Relaxed surfaces of TcNb2 (I4/mmm)

Miller indices refer to the conventional cell with roughly a = 3.2 Å, c = 9.7 Å. A slab's termination, or an adsorbate's site, needn't be the most stable one. Unless it was free, the lattice is the bulk crystal's, which may come from another functional.

A (103) slab (14 Nb and 7 Tc atoms), relaxed in r2SCAN:
21
Lattice="3.1998 0 0 -1.5999 6.8535 0 0 0 28.5715" pbc="T T F"
Nb 0 4.586 7.415
Nb 0.001 0.163 7.487
Tc 1.601 2.393 7.628
Tc 1.6 0.114 9.698
Nb 0 2.375 9.691
Nb 1.6 4.764 9.744
Nb 0 0.123 11.96
Nb 1.6 2.502 12.047
Tc 0 4.744 11.999
Nb 1.6 4.745 14.24
Nb 1.6 0.261 14.332
Tc 0 2.503 14.286
Nb 1.6 2.503 16.525
Tc 0 0.262 16.572
Nb 0 4.883 16.612
Nb 1.6 0.241 18.828
Nb 0 2.631 18.881
Tc 1.6 4.892 18.873
Tc 1.599 2.612 20.944
Nb -0.001 4.842 21.084
Nb 0 0.419 21.157

A (110) slab (14 Nb and 7 Tc atoms), relaxed in r2SCAN:
21
Lattice="4.5252 0 0 -2.2626 4.8922 0 0 0 28.3556" pbc="T T F"
Nb 2.263 1.547 7.422
Nb 0 3.346 7.422
Tc 0 0 7.561
Tc 2.263 0 9.646
Nb 0 1.578 9.644
Nb 2.263 3.314 9.644
Tc 0 0 11.923
Nb 2.263 1.57 11.918
Nb 0 3.322 11.918
Tc 2.263 0 14.178
Nb 0 1.568 14.178
Nb 2.263 3.324 14.178
Tc 0 0 16.433
Nb 2.263 1.57 16.438
Nb 0 3.322 16.438
Tc 2.263 0 18.71
Nb 0 1.578 18.712
Nb 2.263 3.314 18.712
Tc 0 0 20.795
Nb 2.263 1.547 20.934
Nb 0 3.346 20.934

A (112) slab (16 Nb and 8 Tc atoms), relaxed in r2SCAN:
24
Lattice="4.5252 0 0 0 5.3901 0 0 0 30.4722" pbc="T T F"
Nb 0 3.081 7.594
Tc 2.263 4.395 8.246
Nb 0 0.466 8.721
Nb 2.263 2.048 9.356
Tc 0 3.463 10.096
Nb 2.263 4.891 10.756
Nb 0 1.099 11.487
Tc 2.263 2.522 12.158
Nb 0 3.949 12.82
Nb 2.263 0.165 13.56
Tc 0 1.589 14.218
Nb 2.263 3.014 14.871
Nb 0 4.609 15.601
Tc 2.263 0.643 16.254
Nb 0 2.067 16.913
Nb 2.263 3.673 17.652
Tc 0 5.101 18.314
Nb 2.263 1.134 18.985
Nb 0 2.732 19.717
Tc 2.263 4.16 20.376
Nb 0 0.184 21.116
Nb 2.263 1.767 21.752
Tc 0 3.228 22.226
Nb 2.263 4.542 22.879

A (101) slab (10 Nb and 5 Tc atoms), relaxed in r2SCAN:
15
Lattice="3.1998 0 0 -1.5999 5.1472 0 0 0 29.0113" pbc="T T F"
Nb 1.598 0.843 7.53
Tc 1.598 4.271 8.485
Nb -0.001 2.179 9.398
Nb 1.599 0.012 10.444
Tc 1.599 3.148 11.479
Nb -0.001 1.178 12.5
Nb 0 4.159 13.475
Tc 1.6 2.163 14.506
Nb 0 0.168 15.536
Nb 0.001 3.148 16.511
Tc 1.601 1.179 17.533
Nb 1.601 4.315 18.567
Nb 0.001 2.148 19.614
Tc 1.601 0.056 20.526
Nb 1.601 3.484 21.481

A (116) slab (20 Nb and 10 Tc atoms), relaxed in r2SCAN:
30
Lattice="4.5252 0 0 0 8.3671 0 0 0 26.7871" pbc="T T F"
Nb 0 3.694 7.51
Nb 0 6.538 7.64
Tc 0 1.039 7.705
Nb 2.263 1.91 8.688
Nb 2.263 4.816 8.776
Tc 2.263 7.506 8.801
Nb 0 0.128 10.027
Nb 0 2.988 10.124
Tc 0 5.719 10.071
Tc 2.263 3.888 11.413
Nb 2.263 6.638 11.359
Nb 2.263 1.137 11.465
Tc 0 2.057 12.74
Nb 0 4.798 12.693
Nb 0 7.666 12.78
Tc 2.263 0.207 14.047
Nb 2.263 2.965 14.007
Nb 2.263 5.833 14.095
Nb 0 1.127 15.322
Nb 0 3.993 15.429
Tc 0 6.743 15.374
Tc 2.263 4.912 16.716
Nb 2.263 7.643 16.663
Nb 2.263 2.136 16.76
Tc 0 3.125 17.986
Nb 0 5.815 18.011
Nb 0 0.354 18.099
Tc 2.263 1.225 19.082
Nb 2.263 4.093 19.147
Nb 2.263 6.938 19.277

A (213) slab (20 Nb and 10 Tc atoms), relaxed in r2SCAN:
30
Lattice="5.3901 0 0 0.9498 7.0916 0 0 0 26.6235" pbc="T T F"
Nb 1.345 6.236 7.537
Nb 3.135 3.843 7.563
Tc 4.477 1.555 7.678
Nb 2.095 1.144 8.695
Nb 0.515 3.515 8.687
Tc 4.472 5.857 8.76
Nb 4.918 0.789 10.02
Tc 3.483 3.147 10.03
Nb 2.052 5.501 10.035
Tc 2.534 0.383 11.349
Nb 4.913 5.108 11.327
Nb 1.121 2.731 11.371
Nb 3.957 2.36 12.644
Tc 2.541 4.716 12.66
Nb 1.118 7.073 12.688
Nb 3.964 6.684 13.936
Tc 1.591 1.949 13.963
Nb 5.565 4.306 13.979
Nb 4.609 1.557 15.297
Nb 3.01 3.934 15.253
Tc 1.598 6.282 15.274
Nb 2.08 1.164 16.588
Tc 0.649 3.518 16.594
Nb 4.604 5.876 16.604
Tc 5.05 0.808 17.863
Nb 3.617 3.151 17.937
Nb 2.037 5.521 17.929
Tc 5.045 5.11 18.945
Nb 2.786 0.429 19.087
Nb 0.996 2.823 19.06

A (102) slab (20 Nb and 10 Tc atoms), relaxed in r2SCAN:
30
Lattice="3.1998 0 0 0 11.6915 0 0 0 27.791" pbc="T T F"
Nb 0 5.167 7.475
Tc 1.6 3.272 8.063
Nb 0 1.043 8.366
Nb 1.6 10.346 8.744
Tc 0 8.302 9.305
Nb 1.6 6.048 9.613
Nb 0 3.672 10.119
Tc 1.6 1.439 10.55
Nb 0 10.982 11.013
Nb 1.6 8.638 11.401
Tc 0 6.442 11.885
Nb 1.6 4.258 12.373
Nb 0 1.898 12.757
Tc 1.6 11.405 13.233
Nb 0 9.213 13.71
Nb 1.6 6.879 14.081
Tc 0 4.688 14.558
Nb 1.6 2.503 15.034
Nb 0 0.143 15.418
Tc 1.6 9.65 15.906
Nb 0 7.455 16.39
Nb 1.6 5.11 16.778
Tc 0 2.963 17.241
Nb 1.6 0.729 17.672
Nb 0 10.044 18.178
Tc 1.6 7.79 18.486
Nb 0 5.747 19.047
Nb 1.6 3.358 19.425
Tc 0 1.129 19.728
Nb 1.6 10.926 20.316

A (105) slab (18 Nb and 9 Tc atoms), relaxed in r2SCAN:
27
Lattice="3.1998 0 0 -1.5999 9.3769 0 0 0 29.1426" pbc="T T F"
Nb 0.001 1.838 7.565
Tc 1.6 3.847 8.079
Nb 0 6.004 8.376
Nb 1.6 8.342 8.992
Tc 1.6 1.16 9.57
Nb 0 3.374 10.141
Nb 1.6 5.681 10.718
Tc 0 7.82 11.176
Nb 0 0.612 11.719
Nb 1.6 2.921 12.432
Tc 0 5.114 12.914
Nb 1.6 7.283 13.394
Nb 1.6 0.172 14.055
Tc 0 2.375 14.571
Nb 1.6 4.579 15.088
Nb 0 6.844 15.749
Tc 1.6 9.013 16.228
Nb 1.6 1.829 16.711
Nb 0 4.138 17.423
Tc 1.6 6.308 17.966
Nb 0 8.446 18.425
Nb 0 1.376 19.002
Tc 1.6 3.59 19.572
Nb 0 5.785 20.151
Nb 1.6 8.123 20.767
Tc 1.6 0.903 21.064
Nb -0.001 2.912 21.578

A (114) slab (36 Nb and 18 Tc atoms), relaxed in r2SCAN:
54
Lattice="4.5252 0 0 0 13.3284 0 0 0 29.7289" pbc="T T F"
Tc 0 13.3 7.773
Nb 0 10.613 8.147
Nb 2.263 3.98 8.198
Nb 2.263 1.08 8.526
Nb 0 7.748 8.571
Tc 2.263 11.748 9.132
Tc 0 5.099 9.181
Nb 0 2.426 9.507
Nb 2.263 9.126 9.596
Nb 2.263 6.304 10.037
Nb 0 12.937 10.168
Tc 2.263 3.574 10.685
Tc 0 10.243 10.699
Nb 2.263 0.917 11.317
Nb 0 7.585 11.287
Nb 0 4.733 11.756
Nb 2.263 11.396 11.796
Tc 0 2.054 12.383
Tc 2.263 8.717 12.37
Nb 2.263 6.026 12.961
Nb 0 12.702 12.993
Nb 2.263 3.2 13.442
Nb 0 9.868 13.451
Tc 0 7.178 14.025
Tc 2.263 0.514 14.058
Nb 0 4.492 14.624
Nb 2.263 11.162 14.635
Nb 0 1.673 15.105
Nb 2.263 8.332 15.094
Tc 2.263 5.651 15.671
Tc 0 12.315 15.704
Nb 2.263 2.965 16.287
Nb 0 9.625 16.278
Nb 0 6.791 16.736
Nb 2.263 0.14 16.768
Tc 0 4.111 17.346
Tc 2.263 10.777 17.359
Nb 2.263 8.097 17.933
Nb 0 1.432 17.973
Nb 2.263 5.248 18.412
Nb 0 11.908 18.442
Tc 2.263 2.592 19.044
Tc 0 9.251 19.029
Nb 0 6.557 19.561
Nb 2.263 13.189 19.692
Nb 2.263 10.367 20.133
Nb 0 3.739 20.222
Tc 0 1.066 20.548
Tc 2.263 7.745 20.597
Nb 2.263 5.085 21.203
Nb 0 11.746 21.158
Nb 2.263 2.185 21.531
Nb 0 8.881 21.582
Tc 0 6.193 21.956

A (211) slab (20 Nb and 10 Tc atoms), relaxed in r2SCAN:
30
Lattice="5.3901 0 0 2.5408 6.5632 0 0 0 28.4853" pbc="T T F"
Nb 5.77 2.559 7.607
Tc 3.604 3.887 8.102
Nb 6.608 5.181 8.373
Nb 4.059 6.369 8.782
Tc 4.528 1.136 9.321
Nb 2.072 2.462 9.729
Nb 4.935 3.72 10.25
Tc 2.537 5.008 10.703
Nb 5.562 6.32 11.177
Nb 0.493 0.987 11.627
Tc 3.493 2.296 12.141
Nb 6.518 3.604 12.608
Nb 3.973 4.846 13.067
Tc 6.989 6.153 13.54
Nb 2.068 0.898 14.016
Nb 4.913 2.133 14.469
Tc 2.533 3.441 14.946
Nb 5.548 4.748 15.419
Nb 3.003 5.99 15.877
Tc 3.489 0.734 16.345
Nb 1.098 2.044 16.858
Nb 3.96 3.274 17.309
Tc 6.985 4.586 17.783
Nb 4.587 5.874 18.235
Nb 4.909 0.569 18.756
Tc 2.453 1.894 19.164
Nb 5.463 3.225 19.704
Nb 2.914 4.413 20.112
Tc 5.917 5.707 20.383
Nb 1.211 0.472 20.878
